Relaxed structures from a DFT study of an N dangling bond (backed by two Si) near the interface of Si3N4 on Si(001)

They can include metastable forms and reference structures, such as a clean host or a free molecule. Learned potentials proposed many of the starting structures, and made any amorphous part.

A reaction's end (H19N72Si163, charge +1), relaxed in r2SCAN:
254
Lattice="11.5491 0 0 0 11.5491 0 0.5542 0.4135 28.1478" pbc="T T T"
N 6.822 3.545 0.024
N 11.379 5.052 0.057
Si 6.574 8.964 0.054
N 6.58 10.655 0.127
H 0.099 6.004 0.278
N 4.01 3.95 0.46
N 4.161 0.223 0.567
Si 9.706 0.471 0.781
Si 9.921 4.547 0.986
Si 9.72 8.471 0.98
Si 2.46 3.479 1.157
Si 5.613 3.814 1.223
Si 2.553 11.524 1.24
Si 2.811 7.74 1.322
Si 5.65 11.427 1.414
Si 5.208 7.847 1.543
Si 9.965 2.364 2.223
Si 2.115 5.685 2.349
Si 9.758 6.389 2.373
Si 5.874 5.821 2.51
Si 9.619 10.219 2.476
Si 5.982 1.93 2.58
Si 2.158 9.646 2.578
Si 2.26 1.81 2.703
Si 5.713 9.689 2.93
Si 8.027 2.171 3.726
Si 0.172 6.06 3.703
Si 0.197 2.15 3.793
Si 7.863 6.054 3.773
Si 0.09 9.897 3.764
Si 3.958 5.78 3.891
Si 7.819 9.857 3.953
Si 4.137 1.938 4.058
Si 3.835 9.742 4.22
Si 0.176 4.113 5.112
Si 7.924 4.085 5.12
Si 0.155 7.936 5.139
Si 0.159 0.228 5.2
Si 7.887 0.277 5.227
Si 7.848 7.893 5.24
Si 4.04 3.934 5.303
Si 3.942 7.708 5.32
Si 3.997 0.128 5.494
Si 9.823 4.064 6.519
Si 9.802 0.186 6.603
Si 2.056 4.036 6.565
Si 6.014 4.036 6.562
Si 5.925 7.843 6.599
Si 2.012 7.853 6.611
Si 9.802 7.865 6.554
Si 2.007 0.206 6.692
Si 6.005 0.192 6.685
Si 9.806 2.156 7.919
Si 9.808 5.954 7.937
Si 2.033 2.158 7.987
Si 5.971 2.151 7.982
Si 2.048 5.938 7.958
Si 5.964 5.936 7.96
Si 2.061 9.771 7.976
Si 5.967 9.76 7.974
Si 9.8 9.774 7.952
Si 4.003 2.158 9.296
Si 7.904 2.153 9.318
Si 11.707 5.936 9.338
Si 4.003 5.96 9.284
Si 7.883 5.951 9.313
Si 7.879 9.742 9.341
Si 4.014 9.777 9.305
Si 11.681 2.155 9.351
Si 11.71 9.749 9.353
Si 4.013 0.187 10.595
Si 7.888 0.186 10.604
Si 11.712 0.178 10.626
Si 3.994 4.074 10.679
Si 7.878 4.069 10.715
Si 11.712 4.065 10.742
Si 4.011 7.848 10.698
Si 7.869 7.821 10.739
Si 11.723 7.82 10.746
Si 5.946 0.223 11.923
Si 2.1 0.205 11.957
Si 5.911 4.086 12.041
Si 9.797 11.673 11.967
Si 2.108 4.082 12.096
Si 9.795 4.073 12.092
Si 2.116 7.833 12.12
Si 5.915 7.829 12.098
Si 9.794 7.785 12.108
Si 5.882 2.128 13.311
Si 9.807 2.06 13.267
Si 2.071 9.855 13.33
Si 5.974 9.869 13.277
Si 2.144 2.104 13.351
Si 9.796 9.758 13.354
Si 2.139 5.932 13.6
Si 5.881 5.913 13.557
Si 9.802 5.919 13.593
Si 7.855 2.019 14.526
Si 11.729 2.022 14.595
Si 4.044 10.018 14.571
Si 7.863 9.737 14.675
Si 11.707 9.776 14.716
Si 4.026 2.19 14.787
Si 7.81 5.846 14.917
Si 11.763 5.925 14.987
Si 4.026 5.927 15.111
Si 7.85 11.718 15.92
Si 4.121 8.218 15.976
Si 11.645 11.722 16.021
Si 4.016 0.277 16.122
Si 7.877 3.742 16.073
Si 11.726 3.792 16.098
Si 7.772 7.865 16.144
Si 11.841 7.974 16.25
Si 4.004 3.806 16.564
H 9.61 9.78 17.154
Si 9.683 0.674 17.282
Si 9.807 3.151 17.28
Si 9.741 8.289 17.309
Si 2.359 8.673 17.401
Si 6.03 11.698 17.384
Si 1.998 11.783 17.395
Si 5.912 8.532 17.462
Si 6.181 3.218 17.633
Si 1.824 3.311 17.729
N 6.076 10.133 18.185
N 2.116 10.244 18.263
N 1.641 1.639 18.479
N 6.283 1.55 18.451
N 2.775 7.434 18.568
N 5.671 7.378 18.744
H 6.387 6.657 18.784
N 9.823 3.999 18.877
N 6.667 4.336 18.94
H 11.587 7.17 18.93
H 6.82 10.095 18.894
N 1.357 4.53 18.951
Si 4.196 6.841 19.407
N 11.137 9.876 19.445
Si 9.931 11.139 19.392
N 4.036 5.107 19.45
Si 1.361 7.335 19.561
Si 9.83 8.696 19.616
Si 8.242 4.064 19.664
Si 11.35 4.247 19.753
Si 1.248 10.146 19.789
Si 0.79 1.355 20.033
N 8.757 10.06 20.127
N 10.677 0.857 20.215
Si 6.425 1.681 20.204
Si 5.394 4.301 20.179
H 10.054 1.646 20.346
Si 2.489 4.906 20.264
N 7.834 2.614 20.606
N 0.51 2.91 20.645
N 1.637 8.738 20.566
N 5.117 2.707 20.7
N 1.762 6.34 20.848
N 1.597 11.531 20.811
H 4.021 10.259 20.863
N 9.318 7.748 21.003
H 6.154 8.672 21.024
N 8.414 5.035 21.09
N 4.18 7.182 21.19
N 10.975 5.053 21.289
N 6.005 0.557 21.5
Si 2.609 7.749 21.537
H 6.544 5.791 21.594
Si 8.366 9.207 21.604
N 5.808 5.098 21.661
Si 9.606 6.137 21.692
N 6.638 9.209 21.744
N 3.093 4.389 21.829
N 4.002 10.388 21.878
Si 11.238 3.449 22.018
Si 8.304 3.572 21.988
Si 4.905 1.79 22.148
Si 4.32 5.714 22.201
Si 2.665 11.463 22.221
Si 5.717 10.566 22.287
N 3.186 1.566 22.356
N 9.786 2.745 22.379
H 11.595 8.705 22.43
Si 2.531 3.09 22.817
H 11.044 11.553 22.801
N 11.326 7.959 23.062
N 2.427 8.106 23.123
N 0.835 3.067 23.199
H 1.115 5.394 23.183
N 8.984 9.528 23.239
N 9.308 6.397 23.433
N 8.005 3.792 23.708
N 5.451 2.031 23.812
Si 9.831 8.072 23.839
N 2.122 10.844 23.82
N 10.908 11.527 23.812
N 8.232 0.93 23.864
Si 9.106 2.396 23.898
N 4.256 5.944 23.908
Si 1.124 7.469 23.954
N 6.064 10.818 23.999
N 1.353 5.787 24.093
H 4.467 7.927 24.223
Si 9.243 11.068 24.182
Si 2.705 9.256 24.333
Si 6.594 0.874 24.442
N 3.084 3.519 24.366
Si 8.405 5.304 24.485
Si 2.874 5.195 24.721
N 4.331 8.814 24.698
Si 11.988 2.713 24.796
Si 0.814 11.529 24.776
N 7.069 6.285 24.904
Si 5.52 5.636 25.024
N 10.297 2.509 25.06
Si 4.475 2.786 25.065
H 12.008 4.964 25.153
Si 5.585 9.765 25.289
N 1.439 8.407 25.36
N 1.286 1.496 25.542
N 10.118 8.388 25.563
N 5.223 4.141 25.792
N 11.944 4.15 25.842
N 8.829 10.834 25.859
N 9.11 4.834 26.036
N 11.917 10.702 26.148
N 6.581 1.007 26.183
N 3.927 1.725 26.308
Si 10.278 3.665 26.28
N 7 8.839 26.278
Si 11.681 9.027 26.281
Si 8.835 9.222 26.36
N 2.8 5.369 26.451
Si 6.784 7.079 26.453
N 4.762 10.573 26.518
N 5.205 6.521 26.568
Si 2.316 1.715 26.942
Si 8.013 0.399 27.024
Si 5.043 0.627 26.999
H 4.077 10.017 27.013
Si 4.438 5.077 27.069
Si 1.439 4.604 27.179
H 10.498 3.213 27.647
Si 8.57 5.075 27.702
N 7.815 6.588 27.69
Si 12.002 11.079 27.829
N 9.053 1.375 27.851
N 2.037 3.192 27.913
H 2.985 8.334 28.038
N 11.611 9.25 28.039
N 2.04 11.893 27.995
H 7.703 2.987 28.109
H 8.401 7.319 28.086
N 8.851 9.004 28.068

A reaction's end (H19N72Si163, charge +1), relaxed in r2SCAN:
254
Lattice="11.5491 0 0 0 11.5491 0 0.5542 0.4135 28.1478" pbc="T T T"
Si 6.554 8.954 0.005
N 6.916 3.533 0.062
N 6.571 10.645 0.127
N 11.518 4.899 0.291
H 0.094 5.907 0.292
N 4.072 3.911 0.475
N 4.163 0.225 0.576
Si 9.743 0.411 0.796
Si 9.716 8.457 0.919
Si 9.947 4.498 1.004
Si 2.529 3.412 1.147
Si 5.669 3.798 1.216
Si 2.558 11.504 1.225
Si 2.819 7.704 1.323
Si 5.652 11.412 1.404
Si 5.217 7.833 1.527
Si 9.959 2.322 2.252
Si 2.147 5.641 2.353
Si 9.764 6.38 2.381
Si 5.892 5.813 2.506
Si 9.642 10.15 2.501
Si 6.002 1.911 2.583
Si 2.171 9.614 2.581
Si 2.278 1.782 2.729
Si 5.717 9.665 2.924
Si 8.035 2.143 3.745
Si 0.195 6.031 3.688
Si 0.213 2.131 3.798
Si 7.878 6.045 3.774
Si 0.107 9.865 3.768
Si 3.982 5.767 3.896
Si 7.818 9.843 3.954
Si 4.16 1.918 4.064
Si 3.844 9.732 4.221
Si 0.183 4.101 5.122
Si 7.932 4.073 5.124
Si 0.167 7.907 5.147
Si 0.167 0.209 5.205
Si 7.898 0.257 5.242
Si 4.052 3.921 5.309
Si 3.963 7.69 5.327
Si 7.855 7.88 5.251
Si 4.013 0.108 5.506
Si 9.831 4.051 6.523
Si 9.812 0.17 6.61
Si 2.069 4.024 6.568
Si 6.027 4.023 6.567
Si 2.025 7.842 6.611
Si 5.937 7.836 6.61
Si 9.81 7.855 6.556
Si 2.016 0.195 6.692
Si 6.018 0.174 6.696
Si 9.812 2.143 7.924
Si 9.811 5.945 7.942
Si 2.039 2.146 7.989
Si 5.978 2.138 7.985
Si 2.056 5.927 7.962
Si 5.966 5.923 7.966
Si 5.976 9.75 7.987
Si 2.07 9.764 7.978
Si 9.81 9.765 7.96
Si 7.91 2.146 9.32
Si 4.01 2.151 9.295
Si 7.889 5.947 9.317
Si 11.711 5.935 9.338
Si 4.009 5.957 9.287
Si 7.889 9.734 9.347
Si 4.02 9.767 9.308
Si 11.687 2.148 9.351
Si 11.717 9.74 9.355
Si 4.016 0.182 10.59
Si 7.89 0.18 10.604
Si 11.719 0.175 10.626
Si 3.995 4.067 10.676
Si 7.876 4.06 10.715
Si 11.715 4.06 10.74
Si 4.013 7.844 10.699
Si 7.872 7.817 10.743
Si 11.73 7.82 10.749
Si 5.946 0.222 11.919
Si 2.106 0.204 11.955
Si 5.911 4.088 12.04
Si 9.799 11.671 11.965
Si 2.11 4.084 12.093
Si 9.795 4.075 12.09
Si 2.122 7.829 12.124
Si 5.915 7.826 12.099
Si 9.798 7.783 12.11
Si 2.145 2.106 13.342
Si 5.875 2.127 13.304
Si 9.802 2.061 13.261
Si 2.073 9.857 13.326
Si 5.975 9.867 13.27
Si 9.796 9.762 13.35
Si 2.141 5.933 13.599
Si 5.878 5.914 13.557
Si 9.801 5.92 13.591
Si 7.845 2.026 14.525
Si 11.73 2.029 14.587
Si 4.047 10.023 14.573
Si 7.858 9.74 14.674
Si 11.71 9.781 14.712
Si 4.021 2.204 14.789
Si 7.807 5.849 14.918
Si 11.764 5.927 14.984
Si 4.025 5.926 15.116
Si 7.854 11.722 15.912
Si 4.123 8.219 15.967
Si 11.633 11.734 16.009
Si 4.015 0.288 16.115
Si 7.868 3.747 16.072
Si 11.719 3.797 16.088
Si 7.775 7.87 16.14
Si 11.839 7.983 16.238
Si 3.997 3.813 16.577
H 9.609 9.799 17.096
Si 9.683 0.691 17.283
Si 9.801 3.165 17.279
Si 9.743 8.315 17.303
Si 2.365 8.685 17.394
Si 6.031 11.708 17.393
Si 1.99 11.796 17.401
Si 5.907 8.529 17.467
Si 6.177 3.224 17.647
Si 1.806 3.314 17.733
N 6.075 10.137 18.167
N 2.101 10.253 18.241
N 6.287 1.555 18.447
N 1.62 1.645 18.469
N 2.776 7.429 18.525
N 5.653 7.377 18.732
H 6.396 6.69 18.833
N 9.813 4.005 18.859
N 6.655 4.342 18.935
N 1.339 4.527 18.927
H 11.592 7.177 18.871
H 6.764 10.099 18.929
N 4.021 5.094 19.419
Si 4.178 6.829 19.409
N 11.127 9.909 19.425
Si 9.924 11.172 19.407
Si 1.357 7.326 19.523
Si 9.816 8.733 19.607
Si 8.234 4.078 19.663
Si 11.337 4.255 19.761
Si 1.241 10.154 19.79
Si 0.785 1.38 20.061
N 8.739 10.096 20.105
N 10.669 0.892 20.217
Si 6.431 1.694 20.221
Si 5.373 4.309 20.189
Si 2.478 4.885 20.265
H 10.051 1.666 20.439
N 1.638 8.729 20.517
N 7.839 2.629 20.601
N 5.116 2.709 20.688
N 0.52 2.941 20.662
N 1.749 6.327 20.796
N 1.595 11.542 20.797
H 4.002 10.257 20.865
N 9.286 7.774 20.96
N 8.403 5.063 21.068
H 6.094 8.621 21.093
N 4.155 7.172 21.174
N 10.958 5.081 21.259
N 6.004 0.569 21.501
Si 2.573 7.723 21.52
H 6.519 5.804 21.605
Si 8.34 9.226 21.584
N 5.782 5.113 21.66
Si 9.606 6.17 21.674
N 6.616 9.227 21.724
N 3.103 4.369 21.807
N 3.991 10.408 21.875
Si 8.314 3.606 21.982
Si 4.889 1.804 22.15
Si 11.271 3.514 22.062
Si 4.283 5.706 22.231
Si 2.658 11.484 22.23
Si 5.699 10.579 22.284
N 3.178 1.584 22.356
N 9.798 2.793 22.364
H 11.632 8.771 22.528
H 11.031 11.57 22.794
Si 2.51 3.116 22.852
N 11.316 7.947 23.026
N 2.386 8.086 23.088
N 0.828 3.009 23.222
N 8.969 9.558 23.201
N 9.258 6.443 23.392
N 8 3.821 23.691
N 8.224 0.955 23.84
N 5.448 2.043 23.808
Si 9.829 8.095 23.797
N 2.092 10.849 23.793
N 10.891 11.529 23.803
Si 9.115 2.424 23.883
N 4.22 5.934 23.929
Si 1.111 7.322 23.919
N 6.047 10.831 24
N 1.31 5.726 24.118
Si 9.229 11.089 24.153
H 4.403 7.911 24.268
Si 2.63 9.236 24.289
Si 6.593 0.891 24.43
N 3.082 3.531 24.39
Si 8.389 5.345 24.456
Si 2.734 5.22 24.743
N 4.275 8.83 24.686
Si 0.799 11.549 24.76
Si 12.001 2.775 24.858
N 7.034 6.299 24.892
Si 5.484 5.629 25.019
N 10.28 2.518 25.059
Si 4.468 2.805 25.061
N 1.395 8.433 25.289
Si 5.536 9.769 25.268
N 1.293 1.482 25.537
N 10.072 8.452 25.509
N 5.262 4.123 25.807
N 8.803 10.86 25.842
N 11.934 4.011 26.029
N 9.111 4.898 25.992
H 11.675 6.377 26.033
N 11.888 10.709 26.133
N 6.59 1.018 26.187
Si 10.282 3.712 26.245
Si 11.66 9.023 26.211
N 3.937 1.712 26.299
N 6.981 8.839 26.281
Si 8.809 9.245 26.321
Si 6.767 7.065 26.441
N 2.813 5.299 26.522
H 11.174 6.61 26.53
N 4.779 10.568 26.546
N 5.194 6.509 26.591
Si 2.322 1.689 26.922
H 3.999 10.065 26.947
Si 5.052 0.633 26.988
Si 8.01 11.942 27.014
Si 4.445 5.043 27.068
Si 1.449 4.514 27.213
H 10.066 3.248 27.628
Si 8.609 5.093 27.656
N 7.798 6.583 27.697
Si 12.02 11.037 27.803
N 9.05 1.294 27.936
N 2.115 3.119 27.974
H 2.973 8.3 28.047
N 8.844 9.012 28.042
N 11.61 9.222 28.003
N 2.05 11.851 27.993
H 7.786 2.974 28.128
H 8.393 7.319 28.065

A reaction's end (H19N72Si163, charge +1), relaxed in r2SCAN:
254
Lattice="11.5491 0 0 0 11.5491 0 0.5542 0.4135 28.1478" pbc="T T T"
N 6.852 3.534 0.014
Si 6.569 8.955 0.044
N 11.376 5.04 0.084
N 6.558 10.643 0.11
H 0.169 5.938 0.406
N 4.065 3.936 0.485
N 4.16 0.223 0.561
Si 9.709 0.458 0.792
Si 9.895 4.557 0.993
Si 9.72 8.468 0.971
Si 2.495 3.474 1.147
Si 5.676 3.798 1.246
Si 2.55 11.527 1.229
Si 2.826 7.738 1.338
Si 5.649 11.416 1.407
Si 5.221 7.835 1.545
Si 9.958 2.364 2.222
Si 2.134 5.678 2.354
Si 9.766 6.396 2.38
Si 5.898 5.816 2.52
Si 9.628 10.207 2.479
Si 5.999 1.907 2.588
Si 2.16 9.652 2.575
Si 2.259 1.81 2.696
Si 5.72 9.683 2.928
Si 8.037 2.159 3.738
Si 0.182 6.056 3.704
Si 0.195 2.151 3.788
Si 7.879 6.054 3.787
Si 0.095 9.888 3.766
Si 3.976 5.775 3.894
Si 7.826 9.851 3.954
Si 4.139 1.936 4.051
Si 3.841 9.739 4.216
Si 0.18 4.109 5.112
Si 7.929 4.079 5.124
Si 0.165 7.931 5.141
Si 0.163 0.226 5.195
Si 7.893 0.268 5.234
Si 7.853 7.893 5.248
Si 4.044 3.928 5.304
Si 3.947 7.707 5.319
Si 4 0.127 5.49
Si 9.827 4.06 6.522
Si 9.809 0.18 6.605
Si 2.06 4.033 6.565
Si 6.017 4.032 6.564
Si 2.018 7.849 6.614
Si 5.928 7.841 6.601
Si 9.809 7.862 6.557
Si 2.01 0.204 6.689
Si 6.007 0.189 6.685
Si 9.81 2.152 7.92
Si 9.81 5.951 7.939
Si 5.973 2.148 7.982
Si 2.035 2.154 7.987
Si 2.051 5.934 7.96
Si 5.964 5.934 7.96
Si 2.064 9.769 7.975
Si 5.966 9.759 7.975
Si 9.805 9.77 7.955
Si 4.004 2.156 9.296
Si 7.906 2.151 9.318
Si 7.884 5.949 9.313
Si 11.709 5.933 9.339
Si 4.004 5.958 9.286
Si 7.88 9.741 9.339
Si 4.015 9.775 9.306
Si 11.684 2.152 9.351
Si 11.714 9.746 9.354
Si 4.012 0.186 10.595
Si 7.887 0.184 10.603
Si 11.713 0.176 10.627
Si 3.994 4.071 10.681
Si 7.877 4.067 10.715
Si 11.712 4.062 10.743
Si 4.01 7.847 10.698
Si 7.868 7.82 10.739
Si 11.723 7.818 10.747
Si 5.945 0.222 11.921
Si 2.1 0.204 11.957
Si 5.91 4.085 12.042
Si 9.795 11.671 11.966
Si 2.107 4.08 12.097
Si 9.794 4.071 12.091
Si 2.115 7.831 12.121
Si 5.914 7.829 12.099
Si 9.793 7.784 12.107
Si 5.879 2.126 13.31
Si 9.804 2.058 13.265
Si 2.069 9.855 13.329
Si 5.972 9.87 13.276
Si 2.142 2.102 13.351
Si 9.793 9.757 13.354
Si 2.136 5.931 13.6
Si 5.878 5.913 13.557
Si 9.799 5.918 13.592
Si 7.851 2.017 14.525
Si 11.725 2.021 14.593
Si 4.041 10.019 14.571
Si 7.859 9.736 14.675
Si 11.704 9.777 14.714
Si 4.022 2.188 14.787
Si 7.807 5.845 14.917
Si 11.759 5.925 14.986
Si 4.023 5.927 15.111
Si 7.847 11.716 15.921
Si 4.116 8.219 15.974
Si 11.641 11.723 16.022
Si 4.01 0.277 16.125
Si 7.869 3.741 16.07
Si 11.719 3.791 16.094
Si 7.766 7.865 16.145
Si 11.836 7.976 16.247
Si 3.995 3.803 16.564
H 9.608 9.787 17.139
Si 9.68 0.677 17.282
Si 9.798 3.15 17.275
Si 9.736 8.297 17.305
Si 2.354 8.677 17.397
Si 6.026 11.695 17.383
Si 1.992 11.785 17.4
Si 5.905 8.529 17.463
Si 6.173 3.215 17.629
Si 1.812 3.309 17.726
N 6.072 10.13 18.184
N 2.111 10.244 18.265
N 6.281 1.548 18.448
N 1.63 1.641 18.483
N 2.767 7.434 18.558
N 5.658 7.373 18.741
H 6.379 6.658 18.791
N 9.812 3.994 18.87
N 6.655 4.334 18.935
N 1.343 4.528 18.94
H 11.578 7.176 18.917
H 6.817 10.095 18.891
N 4.021 5.099 19.45
Si 4.181 6.834 19.401
N 11.131 9.889 19.448
Si 9.928 11.156 19.398
Si 1.352 7.329 19.549
Si 9.823 8.712 19.609
Si 8.233 4.066 19.659
Si 11.336 4.248 19.75
Si 1.244 10.146 19.792
Si 0.785 1.367 20.045
N 8.748 10.076 20.121
N 10.672 0.87 20.23
Si 6.42 1.683 20.201
Si 5.381 4.296 20.174
Si 2.471 4.888 20.266
H 10.051 1.656 20.386
N 7.826 2.619 20.607
N 1.629 8.732 20.563
N 5.105 2.703 20.69
N 0.515 2.926 20.658
N 1.753 6.33 20.83
N 1.594 11.534 20.811
H 4.003 10.237 20.869
N 9.306 7.761 20.99
H 6.142 8.674 21.017
N 8.396 5.048 21.078
N 4.166 7.176 21.185
N 10.957 5.069 21.266
N 5.995 0.561 21.497
Si 2.587 7.726 21.53
H 6.533 5.785 21.588
Si 8.355 9.216 21.594
N 5.797 5.093 21.658
Si 9.597 6.148 21.672
N 6.627 9.213 21.735
N 3.094 4.372 21.829
N 3.994 10.387 21.88
Si 11.249 3.489 22.035
Si 8.299 3.587 21.982
Si 4.891 1.794 22.141
Si 4.302 5.703 22.181
Si 2.657 11.463 22.223
Si 5.708 10.57 22.278
N 3.177 1.568 22.375
N 9.786 2.779 22.376
H 11.595 8.744 22.443
Si 2.5 3.092 22.831
H 11.03 11.57 22.79
N 11.317 7.99 23.06
N 2.427 8.069 23.124
N 0.819 3.048 23.217
N 8.965 9.537 23.231
N 9.292 6.416 23.413
N 7.99 3.804 23.7
N 8.226 0.938 23.846
N 5.449 2.041 23.804
Si 9.819 8.086 23.825
N 2.106 10.824 23.806
N 10.898 11.523 23.801
Si 9.104 2.409 23.891
N 4.228 5.936 23.896
Si 1.107 7.442 23.929
N 6.054 10.824 23.991
N 1.351 5.793 24.094
H 4.487 7.966 24.144
Si 9.234 11.076 24.169
Si 2.69 9.242 24.32
Si 6.594 0.879 24.43
N 3.064 3.516 24.401
H 0.595 5.267 24.526
Si 8.396 5.321 24.465
Si 2.833 5.188 24.643
N 4.325 8.806 24.689
Si 11.973 2.728 24.831
Si 0.804 11.526 24.762
N 7.037 6.286 24.883
Si 5.493 5.635 25.005
N 10.272 2.502 25.067
Si 4.47 2.767 25.059
Si 5.576 9.768 25.276
N 1.437 8.398 25.357
N 1.296 1.478 25.518
N 10.109 8.39 25.552
N 5.207 4.134 25.789
N 8.821 10.835 25.849
N 11.94 4.079 25.894
N 9.11 4.881 26.005
N 11.904 10.7 26.137
N 6.583 1.004 26.174
Si 10.29 3.71 26.245
N 3.937 1.696 26.288
N 6.992 8.838 26.266
Si 11.672 9.025 26.267
Si 6.776 7.083 26.431
Si 8.832 9.224 26.35
N 2.799 5.463 26.493
N 4.757 10.559 26.515
H 2.703 6.483 26.596
N 5.187 6.518 26.562
Si 2.323 1.698 26.909
Si 5.053 0.612 26.994
H 4.074 10.005 27.014
Si 8.011 11.939 27.02
Si 4.536 5.04 27.102
Si 1.357 4.551 27.178
H 10.268 3.259 27.633
Si 8.58 5.085 27.674
N 7.786 6.583 27.678
Si 11.997 11.077 27.817
N 9.038 1.337 27.886
N 2.143 3.216 27.859
H 2.995 8.324 28.048
N 11.609 9.245 28.028
N 2.036 11.897 27.986
H 7.747 2.979 28.104
H 8.372 7.314 28.075
N 8.847 8.999 28.059
